Relaxed structures from a DFT study of interstitial N next to interstitial N in HfO2 (P21/c); on the O site with 3 Hf at 2.04 to 2.14 Å

They can include metastable forms, forms that only their symmetry keeps from distorting, and reference structures, such as a clean host or a free molecule. Many lattices were held, and may come from another functional. Learned potentials proposed many of the starting structures, and made any amorphous part.

A supercell with the defect (48 Hf, 2 N and 96 O atoms, charge -2), relaxed in r2SCAN:
146
Lattice="-4.2489 10.3633 -5.2169 4.2489 10.3633 5.2169 11.0918 -5.1816 -5.2374" pbc="T T T"
Hf 7.715 5.41 -8.92
O 6.135 6.525 -7.945
O 6.636 3.85 -7.72
O 6.658 9.036 -7.743
O 8.501 0.885 -7.067
O 3.345 5.993 -7.08
O 8.461 6.076 -7.053
O 8.514 11.252 -7.07
Hf 5.075 4.967 -6.751
Hf 5.021 10.154 -6.728
Hf 7.306 2.374 -6.33
Hf 2.177 7.51 -6.35
Hf 7.261 7.579 -6.315
O 3.991 8.396 -6.176
O 9.022 -1.679 -6.035
O 3.917 3.461 -6.025
O 9.006 3.483 -6.045
O 9.011 8.647 -6.041
O -1.219 8.652 -6.024
O 5.73 1.259 -5.354
O 10.9 1.296 -5.406
O 10.845 6.451 -5.358
O 5.781 11.7 -5.392
O 10.843 -3.904 -5.331
O 0.598 6.415 -5.343
O 5.745 6.396 -5.325
O 0.647 11.588 -5.349
O 10.841 11.609 -5.341
O 6.23 3.901 -5.103
O 1.106 9.038 -5.116
O 6.234 9.059 -5.131
N 3.751 10.265 -4.907
O 2.992 6.696 -4.562
O 8.079 1.699 -4.481
O 8.061 6.877 -4.437
O -2.171 12.075 -4.414
O 8.044 12.052 -4.43
O 2.798 12.342 -4.294
Hf 9.796 2.801 -4.18
Hf 9.744 8.002 -4.155
Hf 9.763 -2.339 -4.131
Hf 4.657 2.797 -4.13
Hf 4.577 7.922 -4.126
Hf -0.467 8.005 -4.126
Hf -0.424 13.13 -4.127
Hf 9.738 13.15 -4.139
Hf 4.646 13.251 -4.124
N 4.37 10.308 -3.831
Hf 6.861 0.243 -3.73
Hf 12.007 0.231 -3.742
Hf 1.752 5.37 -3.711
Hf 6.882 5.385 -3.713
Hf 11.981 5.395 -3.711
Hf 1.949 10.465 -3.685
Hf 6.743 10.579 -3.709
Hf 11.985 10.571 -3.721
Hf 6.874 15.772 -3.726
O 8.563 -0.857 -3.425
O 3.46 4.255 -3.387
O 8.598 4.29 -3.429
O -1.691 9.485 -3.423
O 8.543 9.477 -3.428
O 8.586 14.669 -3.441
O 3.507 14.775 -3.434
O 3.025 8.662 -2.925
O 10.438 1.33 -2.776
O 0.22 6.517 -2.766
O 5.279 1.328 -2.74
O 5.3 6.483 -2.737
O 10.42 6.521 -2.747
O 0.212 11.682 -2.73
O 10.419 11.689 -2.736
O 5.366 11.892 -2.653
O 5.296 16.912 -2.74
O 5.806 -1.313 -2.509
O 0.672 3.832 -2.495
O 5.795 3.84 -2.493
O 10.908 3.85 -2.516
O 10.895 9.036 -2.529
O 0.568 9.055 -2.498
O 0.693 14.207 -2.502
O 5.794 14.297 -2.496
O 5.8 8.982 -2.445
O 7.63 0.983 -1.907
O 2.502 0.866 -1.804
O 2.515 6.036 -1.816
O 7.625 6.051 -1.82
O 12.73 6.084 -1.809
O 2.514 11.188 -1.798
O 7.597 11.228 -1.807
O 2.488 16.42 -1.793
Hf 9.297 10.152 -1.564
Hf 4.236 -0.22 -1.516
Hf -0.864 4.995 -1.531
Hf 4.219 4.953 -1.52
Hf 9.349 4.97 -1.546
Hf 4.199 10.087 -1.545
Hf -0.909 10.172 -1.533
Hf -0.89 15.311 -1.528
Hf 4.209 15.338 -1.519
Hf 1.452 7.642 -1.17
Hf 1.332 2.369 -1.081
Hf 6.436 2.397 -1.066
Hf 11.565 2.363 -1.119
Hf 6.44 7.539 -1.079
Hf 11.554 7.584 -1.103
Hf 1.323 12.71 -1.119
Hf 6.437 12.76 -1.075
Hf 1.317 17.921 -1.065
O 3.049 3.44 -0.803
O 8.156 3.495 -0.808
O 13.264 3.473 -0.788
O 8.156 8.638 -0.811
O 3.051 13.8 -0.834
O 2.98 8.823 -0.537
O 4.857 6.453 -0.112
O 9.982 6.46 -0.139
O 4.863 11.583 -0.104
O 0.248 3.942 0.106
O 5.332 3.961 0.103
O 10.476 3.955 0.087
O 0.245 9.127 0.11
O 5.38 9.074 0.144
O 10.466 9.12 0.085
O 0.251 14.278 0.1
O 5.348 14.263 0.115
O 0.23 19.47 0.13
O 2.109 6.885 0.771
O 7.184 6.911 0.813
O 12.298 6.928 0.786
O 2.075 12.059 0.788
O 7.185 12.07 0.801
O 2.065 17.259 0.803
Hf 8.907 8.007 1.072
Hf 3.784 13.143 1.08
Hf 3.791 8.012 1.152
Hf 5.993 5.415 1.52
Hf 6.004 10.574 1.517
O 2.628 4.286 1.801
O 7.727 9.492 1.801
O 2.617 14.665 1.788
O 2.571 9.465 1.917
O 4.441 6.508 2.521
O 4.431 11.689 2.505
O 4.921 9.038 2.751
Hf 3.345 10.154 3.734
